Relaxed structures: P42/mnm MgF2(101) on C2/c ZnSiO3(100)

2 cells of MgF2(101) on 1 of ZnSiO3(100), with [10-1] along [001]; the film is strained by −0.7% and −3.9% in the plane and +1.8% along its normal. The learned potential PET-MAD placed the film on the substrate, for up to three pairs of terminations. DFT then relaxed up to 6 Å on each side of the interface, with the rest of the substrate held and the rest of the film rigid, and the same atoms of each slab alone.

The interface (64 F, 32 Mg, 48 O, 16 Si and 16 Zn atoms), relaxed in r2SCAN+rVV10:
176
Lattice="5.2836 0 0 0 9.1084 0 0 0 51.2" pbc="T T F"
Zn 5.172 0.915 6.694
O 0.855 2.437 7.025
Zn 0.038 6.565 7.026
O 3.457 6.562 6.986
O 3.376 0.818 7.17
O 0.697 8.326 7.225
O 4.047 4.088 7.312
O 1.326 5.003 7.272
Si 2.955 5.248 7.725
Si 0.297 3.71 7.753
Si 3.31 0.793 8.75
Si 0.705 8.4 8.865
O 4.833 0.364 9.318
O 2.199 8.814 9.33
O 0.362 3.775 9.39
O 2.956 5.303 9.366
O 0.28 6.927 9.422
O 2.929 2.171 9.514
Zn 1.35 2.385 10.523
Zn 3.999 3.555 10.526
Zn 3.976 6.663 10.495
Zn 1.368 5.464 10.563
O 5.099 2.204 11.641
O 2.457 6.904 11.641
O 2.351 3.783 11.658
O 4.993 5.326 11.658
O 3.324 0.255 11.829
O 0.682 8.853 11.829
Si 4.79 0.774 12.321
Si 2.149 8.335 12.321
Si 2.346 3.781 13.289
Si 4.987 5.328 13.289
O 3.812 4.299 13.782
O 1.171 4.809 13.782
O 4.785 0.771 13.953
O 2.037 2.35 13.969
O 4.679 6.758 13.969
O 2.143 8.337 13.953
Zn 3.119 0.946 15.072
Zn 0.477 2.155 15.072
Zn 3.119 6.954 15.072
Zn 0.477 8.162 15.072
O 1.452 0.771 16.192
O 4.2 2.35 16.175
O 1.559 6.758 16.175
O 4.094 8.337 16.192
O 2.425 4.299 16.362
O 5.067 4.809 16.362
Si 3.892 3.781 16.855
Si 1.25 5.328 16.855
Si 1.447 0.774 17.823
Si 4.089 8.335 17.823
O 2.913 0.255 18.316
O 0.272 8.853 18.316
O 3.772 6.885 18.441
O 1.132 2.21 18.474
O 3.901 3.81 18.501
O 1.261 5.289 18.494
Zn 2.208 3.587 19.532
Zn 4.902 2.412 19.631
Zn 4.867 5.574 19.582
Zn 2.252 6.751 19.59
O 3.295 2.163 20.614
O 0.667 6.957 20.561
O 0.691 3.627 20.817
O 3.3 5.593 20.845
O 4.014 8.742 20.853
O 1.367 0.296 20.968
Si 2.894 0.756 21.296
Si 0.24 8.261 21.42
Si 0.783 3.796 22.444
Si 3.428 5.371 22.445
O 2.421 4.043 22.718
O 4.975 4.973 22.748
O 3.022 0.893 22.919
O 0.093 8.014 22.977
O 0.338 2.592 23.42
Zn 3.687 2.596 23.389
Zn 3.495 8.206 23.503
O 2.944 6.4 23.58
F 1.54 0.012 25.032
F 3.805 3.757 25.04
F 1.251 4.725 25.094
F 4.069 8.611 25.321
Mg 0.311 3.192 25.647
Mg 2.925 5.462 25.581
Mg 0.433 7.719 25.65
Mg 2.881 0.806 26.033
F 4.615 6.236 26.331
F 4.552 1.728 26.479
F 1.893 2.348 26.469
F 2.015 6.936 26.479
F 0.316 3.958 27.537
F 2.977 4.66 27.481
F 0.397 8.557 27.536
F 3.009 0.084 27.771
Mg 4.591 5.438 28.242
Mg 4.673 0.921 28.328
Mg 1.964 3.23 28.292
Mg 1.954 7.684 28.338
F 0.96 1.757 29.093
F 3.576 2.363 29.054
F 0.899 6.261 29.052
F 3.563 6.859 29.079
F 4.648 0.051 30.113
F 2.016 4.041 30.103
F 4.649 4.592 30.094
F 1.973 8.536 30.144
Mg 0.948 0.894 30.886
Mg 3.59 3.171 30.886
Mg 0.948 5.448 30.886
Mg 3.59 7.726 30.886
F 2.497 1.785 31.68
F 5.141 2.279 31.682
F 2.497 6.34 31.68
F 5.141 6.833 31.682
F 1.002 0.004 32.664
F 3.643 4.064 32.663
F 1.002 4.558 32.664
F 3.643 8.618 32.663
Mg 2.551 0.894 33.458
Mg 5.193 3.171 33.457
Mg 2.551 5.448 33.458
Mg 5.193 7.726 33.457
F 4.1 1.785 34.252
F 1.461 2.279 34.253
F 4.1 6.34 34.252
F 1.461 6.833 34.253
F 2.605 0.004 35.236
F 5.245 4.064 35.234
F 2.605 4.558 35.236
F 5.245 8.618 35.234
Mg 4.154 0.894 36.029
Mg 1.512 3.171 36.029
Mg 4.154 5.448 36.029
Mg 1.512 7.726 36.029
F 0.419 1.785 36.823
F 3.064 2.279 36.825
F 0.419 6.34 36.823
F 3.064 6.833 36.825
F 4.208 0.004 37.807
F 1.565 4.064 37.806
F 4.208 4.558 37.807
F 1.565 8.618 37.806
Mg 0.473 0.894 38.601
Mg 3.115 3.171 38.601
Mg 0.473 5.448 38.601
Mg 3.115 7.726 38.601
F 2.022 1.785 39.395
F 4.667 2.279 39.396
F 2.022 6.34 39.395
F 4.667 6.833 39.396
F 0.505 0.021 40.395
F 3.145 4.041 40.396
F 0.505 4.575 40.395
F 3.145 8.595 40.396
Mg 2.072 0.876 41.183
Mg 4.714 3.187 41.184
Mg 2.072 5.431 41.183
Mg 4.714 7.741 41.184
F 3.657 1.746 41.911
F 1.017 2.317 41.911
F 3.657 6.3 41.911
F 1.017 6.871 41.911
F 2.121 0.046 43.043
F 4.763 4.019 43.044
F 2.121 4.6 43.043
F 4.763 8.573 43.044
Mg 3.735 1.014 43.727
Mg 1.095 3.049 43.725
Mg 3.735 5.568 43.727
Mg 1.095 7.603 43.725
F 5.278 1.721 44.53
F 2.638 2.345 44.53
F 5.278 6.275 44.53
F 2.638 6.899 44.53

The strained slab of P42/mnm MgF2(101) alone (64 F and 32 Mg atoms), relaxed in r2SCAN+rVV10:
96
Lattice="5.2836 0 0 0 9.1084 0 0 0 33.6" pbc="T T F"
F 1.388 0.087 7.024
F 4.031 3.986 7.023
F 1.388 4.642 7.024
F 4.031 8.54 7.023
Mg 2.947 0.779 7.809
Mg 0.305 3.293 7.809
Mg 2.947 5.333 7.809
Mg 0.306 7.847 7.809
F 4.574 1.733 8.49
F 1.929 2.337 8.491
F 4.574 6.287 8.49
F 1.93 6.891 8.491
F 3.018 0.06 9.631
F 0.377 4.013 9.631
F 3.018 4.614 9.631
F 0.377 8.566 9.631
Mg 4.62 0.915 10.351
Mg 1.978 3.156 10.351
Mg 4.62 5.469 10.351
Mg 1.978 7.71 10.351
F 0.921 1.744 11.131
F 3.562 2.325 11.132
F 0.921 6.299 11.131
F 3.563 6.88 11.131
F 4.643 0.046 12.157
F 2.001 4.024 12.157
F 4.643 4.601 12.157
F 2.001 8.579 12.157
Mg 0.942 0.897 12.938
Mg 3.584 3.174 12.938
Mg 0.942 5.451 12.938
Mg 3.584 7.728 12.938
F 2.491 1.788 13.732
F 5.136 2.281 13.734
F 2.491 6.342 13.732
F 5.136 6.835 13.734
F 0.996 0.006 14.717
F 3.637 4.066 14.715
F 0.996 4.56 14.717
F 3.637 8.62 14.715
Mg 2.546 0.897 15.51
Mg 5.187 3.174 15.51
Mg 2.546 5.451 15.51
Mg 5.187 7.728 15.51
F 4.094 1.788 16.304
F 1.455 2.281 16.305
F 4.094 6.342 16.304
F 1.455 6.835 16.305
F 2.599 0.006 17.288
F 5.24 4.066 17.287
F 2.599 4.56 17.288
F 5.24 8.62 17.287
Mg 4.149 0.897 18.082
Mg 1.506 3.174 18.081
Mg 4.149 5.451 18.082
Mg 1.506 7.728 18.081
F 0.413 1.788 18.875
F 3.058 2.281 18.877
F 0.413 6.342 18.875
F 3.058 6.835 18.877
F 4.202 0.006 19.86
F 1.559 4.066 19.858
F 4.202 4.56 19.86
F 1.559 8.62 19.858
Mg 0.468 0.897 20.653
Mg 3.109 3.174 20.653
Mg 0.468 5.451 20.653
Mg 3.109 7.728 20.653
F 2.016 1.788 21.447
F 4.661 2.281 21.449
F 2.016 6.342 21.447
F 4.661 6.835 21.449
F 0.499 0.024 22.448
F 3.14 4.043 22.448
F 0.499 4.578 22.448
F 3.14 8.598 22.448
Mg 2.066 0.879 23.235
Mg 4.708 3.19 23.237
Mg 2.066 5.433 23.235
Mg 4.708 7.744 23.237
F 3.651 1.748 23.963
F 1.011 2.32 23.963
F 3.651 6.303 23.963
F 1.011 6.874 23.963
F 2.115 0.049 25.096
F 4.757 4.022 25.096
F 2.115 4.603 25.096
F 4.757 8.576 25.096
Mg 3.729 1.016 25.779
Mg 1.089 3.051 25.777
Mg 3.729 5.571 25.779
Mg 1.089 7.605 25.777
F 5.273 1.724 26.582
F 2.632 2.347 26.583
F 5.273 6.278 26.582
F 2.632 6.902 26.583
